Relaxed structures from a DFT study of H at the coincidence interface of Ir(111) with β-Si3N4(0001)

They can include metastable forms and reference structures, such as a clean host or a free molecule. Learned potentials proposed many of the starting structures, and made any amorphous part.

A slab (HIr125N96Si72), relaxed in r2SCAN with the first 67 atoms held:
294
Lattice="13.5935 0 0 -6.7967 11.7723 0 0 0 34.08" pbc="T T F"
N 4.512 0.007 15.265
N 11.263 1.143 15.309
N 2.021 1.412 15.267
N 6.974 1.462 15.267
Si 5.238 1.579 15.294
N 4.63 4.959 15.343
N 0.153 5.286 15.309
N 8.916 5.365 15.309
N -2.256 8.92 15.267
N 1.944 9.202 15.343
N 6.962 9.406 15.343
Si -1.286 10.365 15.294
Si -4.009 11.622 15.294
Si -1.24 2.526 15.41
Si 9.57 3.73 15.41
Si -1.59 5.539 15.41
Si 5.612 6.444 15.424
Si 2.74 7.608 15.424
Si 5.184 9.514 15.424
N 11.308 3.931 15.517
N 4.512 7.856 15.495
Si 10.638 0.276 16.682
Si 7.883 1.437 16.733
Si 1.588 2.211 16.733
N 4.718 2.366 16.71
N 2.419 3.825 16.675
Si 4.221 4.007 16.731
Si 1.216 5.178 16.682
Si 8.479 6.34 16.682
N 6.784 6.451 16.665
N 2.16 6.59 16.665
N -4.545 8.058 16.675
Si -2.731 8.146 16.733
Si 7.99 9.528 16.731
Si 1.325 10.032 16.731
N -0.345 10.422 16.71
N 4.593 10.525 16.665
N -4.431 10.778 16.71
N 2.068 11.683 16.675
N -0.155 2.509 16.801
N 9.012 2.798 16.801
N -2.118 6.487 16.801
Ir 4.514 1.592 18.641
Ir 10.074 1.666 18.585
Ir 0.295 3.995 18.585
Ir 9.963 6.134 18.585
Ir -3.658 10.989 18.641
Ir -0.913 10.986 18.641
Ir -0.835 1.588 18.661
Ir 8.554 3.848 18.661
Ir 7.115 6.255 18.73
Ir -0.98 6.359 18.661
Ir 1.825 6.401 18.73
Ir 4.596 10.91 18.73
Ir 11.308 3.931 18.84
Ir 3.032 3.961 18.783
Ir 5.827 3.951 18.783
Ir 8.624 8.521 18.783
Ir 0.473 8.669 18.783
Ir 7.236 10.947 18.783
Ir 1.879 11.084 18.783
Ir 1.815 1.53 18.889
Ir 7.179 1.582 18.889
Ir 4.49 6.31 18.857
Ir 3.184 8.647 18.857
Ir 5.862 8.61 18.857
Ir -2.255 8.682 18.889
N 4.511 0.012 6.493
N 11.312 3.93 6.511
N 4.509 7.853 6.511
N 11.288 1.084 6.712
N 6.991 1.41 6.703
N 2.05 1.464 6.703
N 4.485 5.001 6.708
N 0.204 5.34 6.711
N 8.839 5.353 6.712
N -2.285 8.93 6.702
N 2.061 9.297 6.709
N 6.974 9.283 6.708
Si 2.816 0.08 6.941
Si 5.407 1.465 6.941
H 9.038 7.853 6.85
Si -1.468 10.3 6.939
Si 12.123 2.429 6.957
Si 9.619 3.963 6.955
Si -1.376 5.364 6.957
Si 5.3 6.354 6.957
Si 2.804 7.899 6.956
Si 5.381 9.304 6.954
N 9.041 7.855 7.883
N 9.045 0.007 8.071
Si 10.797 0.2 8.063
Si 8.002 1.427 8.055
Si 1.529 2.326 8.058
N -0.256 2.537 8.15
N 4.71 2.467 8.133
N 9.085 2.872 8.148
N 2.246 3.934 8.077
Si 3.998 4.117 8.062
Si 1.212 5.359 8.066
Si 8.26 6.129 8.08
Si -2.667 8.04 8.071
Si 7.937 9.396 8.075
Si 1.54 10.164 8.059
N 4.707 10.313 8.15
N -0.253 10.379 8.132
N -4.516 10.741 8.136
N -2.074 6.379 8.152
N 6.526 6.448 8.153
N 2.288 6.797 8.151
N 4.512 0.01 9.507
N 11.311 3.93 9.537
N 4.51 7.855 9.537
N 11.333 1.014 9.572
N 1.973 1.453 9.565
N 7.029 1.485 9.562
Si 5.266 1.646 9.606
Si -1.244 2.462 9.627
Si 9.534 3.748 9.629
N 4.531 4.94 9.573
N 0.233 5.411 9.575
N 8.763 5.362 9.575
Si -1.523 5.547 9.638
Si 5.53 6.39 9.639
Si 2.72 7.689 9.627
N -2.255 8.859 9.564
N 1.979 9.294 9.57
N 7.022 9.341 9.572
Si 5.239 9.484 9.629
Si -1.238 10.333 9.607
Si -4.067 11.632 9.617
N 9.039 7.854 10.93
N 9.046 0.005 11.004
Si 10.806 0.191 11.022
Si 8.007 1.437 11.011
Si 1.522 2.322 11.014
N -0.25 2.49 11.039
N 4.749 2.501 11.011
N 9.043 2.89 11.038
N 2.247 3.936 11.008
Si 4.008 4.119 11.026
Si 1.211 5.37 11.025
Si 8.306 6.236 11.025
N -2.054 6.41 11.038
N 6.543 6.413 11.037
N 2.243 6.816 11.038
Si -2.785 8.027 11.014
Si 8.002 9.299 11.025
Si 1.532 10.158 11.023
N -0.243 10.328 11.011
N 4.746 10.341 11.037
N -4.559 10.741 11.01
N 4.512 0.007 12.404
N 2.001 1.444 12.437
N 7.011 1.463 12.436
N 8.801 5.366 12.446
N -2.278 8.886 12.431
N 11.325 1.045 12.45
Si 5.24 1.631 12.457
Si -1.245 2.491 12.499
Si 9.544 3.751 12.499
N 11.309 3.932 12.482
N 4.529 4.974 12.458
N 0.208 5.39 12.452
Si -1.555 5.548 12.503
Si 5.553 6.422 12.505
Si 2.748 7.668 12.5
N 4.513 7.856 12.476
N 2.009 9.282 12.457
N 7.002 9.308 12.452
Si 5.23 9.476 12.5
Si -1.244 10.341 12.456
Si -4.052 11.602 12.46
Si 10.815 0.197 13.906
Si 8.009 1.444 13.889
Si 1.519 2.319 13.891
N -0.254 2.486 13.922
N 4.743 2.5 13.866
N 9.039 2.898 13.921
N 2.251 3.941 13.914
Si 4.031 4.123 13.919
Si 1.198 5.371 13.908
Si 8.32 6.226 13.907
N -2.048 6.414 13.922
N 6.561 6.425 13.909
N 2.249 6.797 13.909
N 9.033 7.855 13.895
Si -2.789 8.032 13.89
Si 7.985 9.306 13.919
Si 1.521 10.138 13.918
N -0.243 10.33 13.864
N 4.73 10.346 13.908
N -4.559 10.733 13.865
N 2.252 11.771 13.913
Ir 11.317 0.819 20.84
Ir 0.403 5.485 20.842
Ir 8.615 5.474 20.841
Ir 0.423 0.785 20.995
Ir 3.199 0.763 20.95
Ir 5.83 0.761 20.951
Ir 8.603 0.816 21.023
Ir -0.929 3.137 21.006
Ir 1.763 3.137 21.021
Ir 4.487 3.136 20.956
Ir 9.95 3.146 21.006
Ir 7.239 3.154 20.994
Ir -2.278 5.495 21.006
Ir 3.116 5.491 20.974
Ir 5.868 5.467 20.987
Ir -3.622 7.823 21.02
Ir -0.917 7.838 20.996
Ir 4.513 7.85 21.019
Ir 7.252 7.819 20.973
Ir 1.774 7.869 20.985
Ir -4.985 10.183 20.954
Ir 0.446 10.23 20.956
Ir 3.17 10.24 20.975
Ir 5.899 10.215 20.988
Ir -2.285 10.256 20.953
Ir 4.514 0.002 23.217
Ir 7.232 0.007 23.179
Ir 0.425 2.349 23.203
Ir 11.305 2.35 23.189
Ir 3.151 2.351 23.18
Ir 5.871 2.361 23.196
Ir 8.593 2.369 23.205
Ir -0.915 4.708 23.186
Ir 1.795 4.72 23.19
Ir 4.501 4.705 23.187
Ir 7.224 4.722 23.196
Ir 9.95 4.718 23.187
Ir -2.271 7.058 23.204
Ir 0.45 7.066 23.196
Ir 3.144 7.073 23.194
Ir 5.872 7.052 23.193
Ir 8.585 7.06 23.191
Ir -3.636 9.417 23.178
Ir -0.918 9.419 23.195
Ir 1.797 9.434 23.187
Ir 4.528 9.424 23.195
Ir 7.245 9.412 23.187
Ir -5.004 11.77 23.195
Ir 3.161 11.77 23.19
Ir 5.869 11.761 23.195
Ir 1.794 1.568 25.413
Ir 4.508 1.57 25.391
Ir 7.23 1.576 25.413
Ir 9.955 1.578 25.393
Ir 12.668 1.569 25.403
Ir 0.43 3.926 25.392
Ir 3.146 3.925 25.395
Ir 5.873 3.928 25.401
Ir 8.591 3.931 25.403
Ir 11.311 3.926 25.405
Ir -0.918 6.279 25.404
Ir 1.791 6.279 25.405
Ir 4.513 6.28 25.403
Ir 7.237 6.276 25.404
Ir 9.955 6.275 25.394
Ir -2.277 8.636 25.413
Ir 0.438 8.634 25.401
Ir 3.156 8.637 25.402
Ir 5.877 8.633 25.403
Ir 8.6 8.627 25.396
Ir -3.636 10.985 25.391
Ir -0.922 10.996 25.39
Ir 1.8 10.999 25.396
Ir 4.516 10.996 25.404
Ir 7.232 10.989 25.401
Ir 0.439 0.783 27.582
Ir 3.159 0.784 27.576
Ir 5.872 0.784 27.577
Ir 8.593 0.792 27.575
Ir 11.307 0.784 27.575
Ir -0.926 3.143 27.577
Ir 1.79 3.136 27.573
Ir 4.516 3.143 27.561
Ir 7.231 3.141 27.58
Ir 9.956 3.144 27.578
Ir -2.281 5.489 27.578
Ir 0.442 5.492 27.576
Ir 3.152 5.496 27.57
Ir 5.874 5.492 27.577
Ir 8.594 5.499 27.576
Ir -3.635 7.847 27.574
Ir 1.792 7.849 27.576
Ir 4.515 7.85 27.577
Ir 7.234 7.846 27.569
Ir -0.924 7.852 27.58
Ir -5.003 10.204 27.561
Ir -2.281 10.207 27.578
Ir 0.44 10.203 27.56
Ir 3.158 10.206 27.569
Ir 5.879 10.208 27.576

A slab (HIr125N96Si72), relaxed in r2SCAN with the first 67 atoms held:
294
Lattice="13.5935 0 0 -6.7967 11.7723 0 0 0 34.08" pbc="T T F"
N 4.512 0.007 15.265
N 11.263 1.143 15.309
N 2.021 1.412 15.267
N 6.974 1.462 15.267
Si 5.238 1.579 15.294
N 4.63 4.959 15.343
N 0.153 5.286 15.309
N 8.916 5.365 15.309
N -2.256 8.92 15.267
N 1.944 9.202 15.343
N 6.962 9.406 15.343
Si -1.286 10.365 15.294
Si -4.009 11.622 15.294
Si -1.24 2.526 15.41
Si 9.57 3.73 15.41
Si -1.59 5.539 15.41
Si 5.612 6.444 15.424
Si 2.74 7.608 15.424
Si 5.184 9.514 15.424
N 11.308 3.931 15.517
N 4.512 7.856 15.495
Si 10.638 0.276 16.682
Si 7.883 1.437 16.733
Si 1.588 2.211 16.733
N 4.718 2.366 16.71
N 2.419 3.825 16.675
Si 4.221 4.007 16.731
Si 1.216 5.178 16.682
Si 8.479 6.34 16.682
N 6.784 6.451 16.665
N 2.16 6.59 16.665
N -4.545 8.058 16.675
Si -2.731 8.146 16.733
Si 7.99 9.528 16.731
Si 1.325 10.032 16.731
N -0.345 10.422 16.71
N 4.593 10.525 16.665
N -4.431 10.778 16.71
N 2.068 11.683 16.675
N -0.155 2.509 16.801
N 9.012 2.798 16.801
N -2.118 6.487 16.801
Ir 4.514 1.592 18.641
Ir 10.074 1.666 18.585
Ir 0.295 3.995 18.585
Ir 9.963 6.134 18.585
Ir -3.658 10.989 18.641
Ir -0.913 10.986 18.641
Ir -0.835 1.588 18.661
Ir 8.554 3.848 18.661
Ir 7.115 6.255 18.73
Ir -0.98 6.359 18.661
Ir 1.825 6.401 18.73
Ir 4.596 10.91 18.73
Ir 11.308 3.931 18.84
Ir 3.032 3.961 18.783
Ir 5.827 3.951 18.783
Ir 8.624 8.521 18.783
Ir 0.473 8.669 18.783
Ir 7.236 10.947 18.783
Ir 1.879 11.084 18.783
Ir 1.815 1.53 18.889
Ir 7.179 1.582 18.889
Ir 4.49 6.31 18.857
Ir 3.184 8.647 18.857
Ir 5.862 8.61 18.857
Ir -2.255 8.682 18.889
N 4.512 0.007 6.501
N 11.309 3.932 6.519
N 4.512 7.856 6.519
N 11.292 1.085 6.721
N 2.058 1.45 6.713
N 6.989 1.412 6.713
N 4.492 5.014 6.718
N 0.189 5.34 6.721
N 8.852 5.37 6.721
N -2.307 8.933 6.713
N 2.061 9.293 6.718
N 6.983 9.259 6.717
Si 2.811 0.054 6.941
Si 5.403 1.457 6.941
Si -1.474 10.283 6.941
Si 12.12 2.436 6.957
Si 9.609 3.977 6.957
Si -1.395 5.381 6.957
Si 5.325 6.362 6.956
Si 2.812 7.899 6.956
Si 5.399 9.306 6.956
N 9.045 0.006 8.084
Si 10.8 0.193 8.062
Si 8.006 1.433 8.055
Si 1.53 2.321 8.055
N 4.71 2.466 8.139
N 2.247 3.933 8.084
Si 4.002 4.121 8.058
Si 1.207 5.36 8.062
Si 8.326 6.241 8.062
N 9.041 7.855 8.084
Si -2.797 8.041 8.055
Si 8.002 9.281 8.058
Si 1.533 10.165 8.058
N -0.254 10.38 8.139
N -4.512 10.722 8.139
N -0.256 2.537 8.156
N 9.087 2.872 8.156
N -2.091 6.386 8.156
N 6.541 6.459 8.157
N 2.288 6.797 8.157
N 4.707 10.311 8.157
N 4.512 0.007 9.528
N 11.335 1.014 9.581
N 1.974 1.447 9.571
N 7.029 1.486 9.571
Si 5.262 1.638 9.603
Si -1.248 2.469 9.624
Si 9.524 3.765 9.625
N 11.309 3.932 9.559
N 4.535 4.943 9.579
N 0.229 5.413 9.581
N 8.769 5.368 9.581
Si -1.536 5.561 9.624
Si 5.549 6.394 9.624
Si 2.728 7.689 9.624
N 4.512 7.856 9.558
N -2.262 8.861 9.571
N 1.978 9.292 9.579
N 7.023 9.332 9.578
Si 5.26 9.484 9.624
Si -1.247 10.315 9.603
Si -4.072 11.614 9.603
N 9.046 0.005 11.026
Si 10.808 0.187 11.015
Si 8.009 1.441 11.005
Si 1.522 2.319 11.005
N -0.25 2.49 11.048
N 4.749 2.501 11.02
N 9.043 2.89 11.048
N 2.247 3.935 11.026
Si 4.01 4.12 11.015
Si 1.208 5.37 11.015
Si 8.316 6.237 11.015
N -2.053 6.414 11.048
N 6.546 6.411 11.046
N 2.244 6.816 11.046
N 9.04 7.854 11.025
Si -2.792 8.035 11.005
Si 7.998 9.288 11.015
Si 1.528 10.158 11.015
N -0.244 10.328 11.02
N 4.746 10.34 11.046
N -4.562 10.738 11.02
N 4.512 0.007 12.428
N 2 1.444 12.444
N 7.012 1.465 12.444
N -2.273 8.886 12.444
N 11.325 1.044 12.458
Si 5.238 1.629 12.451
Si -1.246 2.493 12.494
Si 9.543 3.751 12.494
N 11.309 3.932 12.507
N 4.529 4.974 12.465
N 0.208 5.39 12.458
N 8.8 5.361 12.458
Si -1.558 5.551 12.494
Si 5.557 6.423 12.495
Si 2.749 7.667 12.495
N 4.512 7.856 12.5
N 2.008 9.281 12.465
N 6.999 9.311 12.465
Si 5.23 9.477 12.495
Si -1.244 10.34 12.451
Si -4.052 11.598 12.451
Si 10.815 0.194 13.895
Si 8.011 1.446 13.879
Si 1.517 2.318 13.879
N -0.255 2.484 13.935
N 4.743 2.499 13.879
N 9.041 2.897 13.935
N 2.251 3.941 13.936
Si 4.031 4.121 13.905
Si 1.199 5.372 13.895
Si 8.319 6.228 13.895
N -2.047 6.413 13.935
N 6.559 6.425 13.922
N 2.25 6.797 13.922
N 9.033 7.855 13.936
Si -2.789 8.03 13.879
Si 7.987 9.307 13.905
Si 1.518 10.139 13.905
N -0.243 10.334 13.878
N 4.727 10.344 13.922
N -4.558 10.734 13.878
N 2.252 11.771 13.936
Ir 11.317 0.819 20.843
Ir 0.403 5.488 20.844
Ir 8.613 5.475 20.844
Ir -4.984 10.183 20.95
Ir -2.288 10.258 20.95
Ir 0.422 0.785 20.996
Ir 3.197 0.766 20.954
Ir 5.829 0.762 20.952
Ir 8.602 0.817 21.022
Ir -0.931 3.138 21.004
Ir 1.762 3.14 21.018
Ir 4.486 3.138 20.955
Ir 9.948 3.147 21.004
Ir 7.237 3.155 20.995
Ir -2.279 5.496 21.003
Ir 3.112 5.493 20.972
Ir 5.865 5.465 20.984
Ir -3.623 7.824 21.018
Ir -0.918 7.84 20.999
Ir 4.51 7.85 21.02
Ir 7.25 7.817 20.973
Ir 1.773 7.87 20.983
Ir 0.443 10.232 20.955
Ir 3.171 10.242 20.972
Ir 5.899 10.216 20.985
Ir 1.79 -0.001 23.199
Ir 4.513 0.003 23.22
Ir 7.23 0.008 23.179
Ir 3.149 2.344 23.166
Ir 0.423 2.35 23.202
Ir 5.868 2.363 23.196
Ir 8.591 2.371 23.204
Ir 11.303 2.351 23.187
Ir -0.917 4.71 23.184
Ir 1.794 4.722 23.191
Ir 4.499 4.707 23.189
Ir 7.22 4.724 23.195
Ir 9.948 4.72 23.184
Ir -2.272 7.058 23.206
Ir 0.442 7.069 23.185
Ir 3.142 7.074 23.196
Ir 5.878 7.057 23.182
Ir 8.582 7.062 23.193
Ir -3.639 9.418 23.179
Ir -0.92 9.421 23.198
Ir 1.795 9.433 23.185
Ir 4.526 9.424 23.194
Ir 7.243 9.414 23.189
Ir 3.159 11.771 23.188
Ir 5.869 11.761 23.195
Ir 1.794 1.576 25.417
Ir 4.503 1.577 25.393
Ir 7.227 1.579 25.41
Ir 9.953 1.58 25.392
Ir 12.666 1.572 25.401
Ir 0.433 3.932 25.39
Ir 3.143 3.932 25.398
Ir 5.866 3.933 25.399
Ir 8.589 3.932 25.4
Ir 11.31 3.928 25.401
Ir -0.915 6.278 25.408
Ir 1.796 6.277 25.409
Ir 4.505 6.278 25.408
Ir 7.23 6.276 25.407
Ir 9.953 6.276 25.392
Ir -2.278 8.636 25.412
Ir 0.44 8.63 25.405
Ir 3.154 8.632 25.4
Ir 5.869 8.63 25.407
Ir 8.597 8.628 25.395
Ir -3.638 10.988 25.39
Ir -0.923 10.998 25.389
Ir 1.798 11 25.393
Ir 4.514 10.997 25.402
Ir 7.23 10.991 25.398
Ir 0.435 0.781 27.581
Ir 3.157 0.784 27.575
Ir 5.872 0.783 27.575
Ir 8.59 0.794 27.572
Ir 11.305 0.786 27.572
Ir -0.93 3.144 27.574
Ir 1.782 3.129 27.57
Ir 4.52 3.136 27.557
Ir 7.229 3.142 27.578
Ir 9.954 3.146 27.575
Ir -2.287 5.49 27.576
Ir 0.424 5.495 27.574
Ir 5.884 5.492 27.574
Ir 8.595 5.5 27.575
Ir -3.637 7.849 27.572
Ir 7.234 7.849 27.569
Ir -0.927 7.856 27.58
Ir 1.786 7.86 27.572
Ir 4.518 7.863 27.574
Ir -5.006 10.205 27.559
Ir -2.285 10.208 27.576
Ir 0.436 10.207 27.558
Ir 3.155 10.21 27.567
Ir 5.878 10.212 27.574
Ir 3.148 5.497 27.656
H 3.157 5.504 29.24

A slab (HIr125N96Si72), relaxed in r2SCAN with the first 67 atoms held:
294
Lattice="13.5935 0 0 -6.7967 11.7723 0 0 0 34.08" pbc="T T F"
N 4.512 0.007 15.265
N 11.263 1.143 15.309
N 2.021 1.412 15.267
N 6.974 1.462 15.267
Si 5.238 1.579 15.294
N 4.63 4.959 15.343
N 0.153 5.286 15.309
N 8.916 5.365 15.309
N -2.256 8.92 15.267
N 1.944 9.202 15.343
N 6.962 9.406 15.343
Si -1.286 10.365 15.294
Si -4.009 11.622 15.294
Si -1.24 2.526 15.41
Si 9.57 3.73 15.41
Si -1.59 5.539 15.41
Si 5.612 6.444 15.424
Si 2.74 7.608 15.424
Si 5.184 9.514 15.424
N 11.308 3.931 15.517
N 4.512 7.856 15.495
Si 10.638 0.276 16.682
Si 7.883 1.437 16.733
Si 1.588 2.211 16.733
N 4.718 2.366 16.71
N 2.419 3.825 16.675
Si 4.221 4.007 16.731
Si 1.216 5.178 16.682
Si 8.479 6.34 16.682
N 6.784 6.451 16.665
N 2.16 6.59 16.665
N -4.545 8.058 16.675
Si -2.731 8.146 16.733
Si 7.99 9.528 16.731
Si 1.325 10.032 16.731
N -0.345 10.422 16.71
N 4.593 10.525 16.665
N -4.431 10.778 16.71
N 2.068 11.683 16.675
N -0.155 2.509 16.801
N 9.012 2.798 16.801
N -2.118 6.487 16.801
Ir 4.514 1.592 18.641
Ir 10.074 1.666 18.585
Ir 0.295 3.995 18.585
Ir 9.963 6.134 18.585
Ir -3.658 10.989 18.641
Ir -0.913 10.986 18.641
Ir -0.835 1.588 18.661
Ir 8.554 3.848 18.661
Ir 7.115 6.255 18.73
Ir -0.98 6.359 18.661
Ir 1.825 6.401 18.73
Ir 4.596 10.91 18.73
Ir 11.308 3.931 18.84
Ir 3.032 3.961 18.783
Ir 5.827 3.951 18.783
Ir 8.624 8.521 18.783
Ir 0.473 8.669 18.783
Ir 7.236 10.947 18.783
Ir 1.879 11.084 18.783
Ir 1.815 1.53 18.889
Ir 7.179 1.582 18.889
Ir 4.49 6.31 18.857
Ir 3.184 8.647 18.857
Ir 5.862 8.61 18.857
Ir -2.255 8.682 18.889
N 4.512 0.007 6.501
N 11.309 3.931 6.519
N 4.512 7.856 6.519
N 11.291 1.085 6.721
N 2.058 1.45 6.713
N 6.988 1.412 6.713
N 4.492 5.014 6.718
N 0.189 5.34 6.721
N 8.852 5.369 6.721
N -2.307 8.933 6.713
N 2.061 9.293 6.718
N 6.983 9.259 6.718
Si 2.811 0.054 6.941
Si 5.403 1.457 6.941
Si -1.474 10.283 6.941
Si 12.12 2.436 6.957
Si 9.608 3.977 6.957
Si -1.395 5.381 6.957
Si 5.324 6.362 6.956
Si 2.812 7.899 6.956
Si 5.399 9.306 6.956
N 9.045 0.006 8.084
Si 10.8 0.193 8.062
Si 8.006 1.433 8.055
Si 1.53 2.321 8.055
N 4.71 2.466 8.139
N 2.247 3.933 8.084
Si 4.002 4.121 8.058
Si 1.207 5.36 8.062
Si 8.326 6.241 8.062
N 9.041 7.855 8.084
Si -2.798 8.041 8.055
Si 8.001 9.281 8.058
Si 1.533 10.165 8.058
N -0.255 10.379 8.139
N -4.513 10.722 8.139
N -0.256 2.537 8.156
N 9.087 2.872 8.156
N -2.091 6.386 8.156
N 6.54 6.459 8.157
N 2.288 6.797 8.157
N 4.707 10.311 8.157
N 4.512 0.007 9.528
N 11.335 1.014 9.581
N 1.973 1.447 9.571
N 7.028 1.486 9.571
Si 5.262 1.638 9.603
Si -1.248 2.469 9.624
Si 9.523 3.765 9.624
N 11.309 3.931 9.559
N 4.535 4.943 9.578
N 0.229 5.413 9.581
N 8.769 5.368 9.581
Si -1.536 5.561 9.624
Si 5.549 6.394 9.624
Si 2.728 7.689 9.624
N 4.512 7.856 9.558
N -2.263 8.861 9.571
N 1.978 9.292 9.578
N 7.023 9.332 9.578
Si 5.26 9.484 9.624
Si -1.247 10.314 9.602
Si -4.072 11.614 9.602
N 9.046 0.005 11.025
Si 10.808 0.187 11.015
Si 8.008 1.441 11.005
Si 1.522 2.319 11.005
N -0.251 2.49 11.048
N 4.749 2.501 11.02
N 9.043 2.89 11.048
N 2.247 3.935 11.025
Si 4.01 4.12 11.015
Si 1.208 5.37 11.015
Si 8.316 6.237 11.015
N -2.053 6.414 11.048
N 6.546 6.411 11.046
N 2.244 6.816 11.046
N 9.04 7.854 11.025
Si -2.792 8.035 11.005
Si 7.998 9.288 11.015
Si 1.528 10.158 11.015
N -0.244 10.328 11.02
N 4.746 10.34 11.046
N -4.563 10.738 11.02
N 4.512 0.007 12.428
N 2 1.444 12.444
N 7.012 1.465 12.444
N -2.273 8.886 12.444
N 11.325 1.044 12.458
Si 5.238 1.629 12.451
Si -1.246 2.493 12.494
Si 9.543 3.751 12.494
N 11.309 3.932 12.507
N 4.529 4.974 12.465
N 0.208 5.39 12.458
N 8.799 5.361 12.458
Si -1.558 5.551 12.494
Si 5.557 6.423 12.495
Si 2.749 7.667 12.495
N 4.512 7.856 12.5
N 2.008 9.281 12.464
N 6.999 9.311 12.464
Si 5.23 9.477 12.495
Si -1.243 10.34 12.451
Si -4.052 11.598 12.451
Si 10.815 0.194 13.895
Si 8.011 1.446 13.879
Si 1.517 2.318 13.879
N -0.255 2.484 13.935
N 4.743 2.499 13.878
N 9.041 2.897 13.935
N 2.251 3.941 13.936
Si 4.031 4.121 13.905
Si 1.199 5.372 13.895
Si 8.319 6.228 13.895
N -2.047 6.413 13.935
N 6.559 6.425 13.922
N 2.25 6.797 13.922
N 9.033 7.855 13.936
Si -2.789 8.03 13.879
Si 7.987 9.307 13.905
Si 1.518 10.139 13.905
N -0.243 10.334 13.878
N 4.727 10.344 13.922
N -4.558 10.734 13.878
N 2.252 11.771 13.936
Ir 11.317 0.819 20.843
Ir 0.403 5.487 20.844
Ir 8.612 5.475 20.84
Ir 0.423 0.787 20.997
Ir 3.197 0.765 20.951
Ir 5.828 0.762 20.951
Ir 8.602 0.817 21.021
Ir -0.93 3.136 21.005
Ir 1.762 3.137 21.02
Ir 4.484 3.136 20.957
Ir 9.948 3.147 21.004
Ir 7.237 3.154 20.996
Ir -2.279 5.495 21.004
Ir 3.112 5.493 20.971
Ir 5.866 5.466 20.985
Ir -3.624 7.825 21.02
Ir -0.919 7.839 20.996
Ir 7.252 7.819 20.971
Ir 1.772 7.87 20.983
Ir 4.512 7.851 21.019
Ir -4.985 10.187 20.955
Ir 0.443 10.232 20.954
Ir 3.171 10.242 20.971
Ir 5.899 10.217 20.985
Ir -2.286 10.257 20.953
Ir 1.791 -0.001 23.2
Ir 4.513 0.003 23.215
Ir 7.23 0.009 23.178
Ir 9.955 -0.001 23.189
Ir 0.422 2.351 23.206
Ir 3.149 2.354 23.183
Ir 5.87 2.363 23.196
Ir 8.591 2.371 23.203
Ir 11.302 2.352 23.187
Ir -0.918 4.71 23.184
Ir 1.793 4.721 23.187
Ir 4.5 4.708 23.186
Ir 7.221 4.724 23.197
Ir 9.948 4.72 23.185
Ir -2.274 7.059 23.202
Ir 0.449 7.069 23.196
Ir 3.142 7.075 23.193
Ir 5.87 7.053 23.191
Ir 8.582 7.062 23.19
Ir -3.637 9.418 23.178
Ir -0.92 9.42 23.195
Ir 1.795 9.436 23.184
Ir 4.526 9.426 23.194
Ir 7.242 9.413 23.185
Ir 5.867 11.763 23.193
Ir 1.79 1.57 25.417
Ir 4.503 1.572 25.39
Ir 7.228 1.578 25.412
Ir 9.952 1.58 25.392
Ir 12.669 1.572 25.403
Ir 0.428 3.925 25.391
Ir 3.142 3.924 25.395
Ir 5.871 3.93 25.4
Ir 8.589 3.933 25.401
Ir 11.308 3.928 25.404
Ir -0.921 6.281 25.402
Ir 1.788 6.282 25.402
Ir 4.51 6.283 25.402
Ir 7.235 6.279 25.402
Ir 9.953 6.278 25.391
Ir -2.28 8.637 25.412
Ir 0.435 8.636 25.398
Ir 3.154 8.639 25.398
Ir 5.874 8.636 25.402
Ir 8.597 8.63 25.394
Ir -3.641 10.991 25.39
Ir -0.924 10.999 25.387
Ir 1.797 11.002 25.393
Ir 4.514 10.998 25.401
Ir 7.232 10.994 25.4
Ir 0.403 0.768 27.615
Ir 3.188 0.767 27.607
Ir 5.871 0.785 27.576
Ir 8.59 0.794 27.572
Ir 11.302 0.785 27.574
Ir 7.23 3.143 27.578
Ir 9.95 3.146 27.576
Ir -0.946 3.156 27.571
Ir 1.787 3.174 27.604
Ir 4.529 3.155 27.556
Ir -2.286 5.493 27.576
Ir 0.438 5.495 27.573
Ir 3.149 5.499 27.567
Ir 5.873 5.495 27.575
Ir 8.591 5.502 27.573
Ir -3.637 7.848 27.572
Ir 7.23 7.846 27.567
Ir -0.925 7.855 27.577
Ir 1.79 7.855 27.573
Ir 4.512 7.852 27.574
Ir -5.005 10.188 27.555
Ir -2.284 10.208 27.576
Ir 0.44 10.203 27.557
Ir 3.152 10.206 27.566
Ir 5.875 10.209 27.573
H 1.788 1.56 28.594
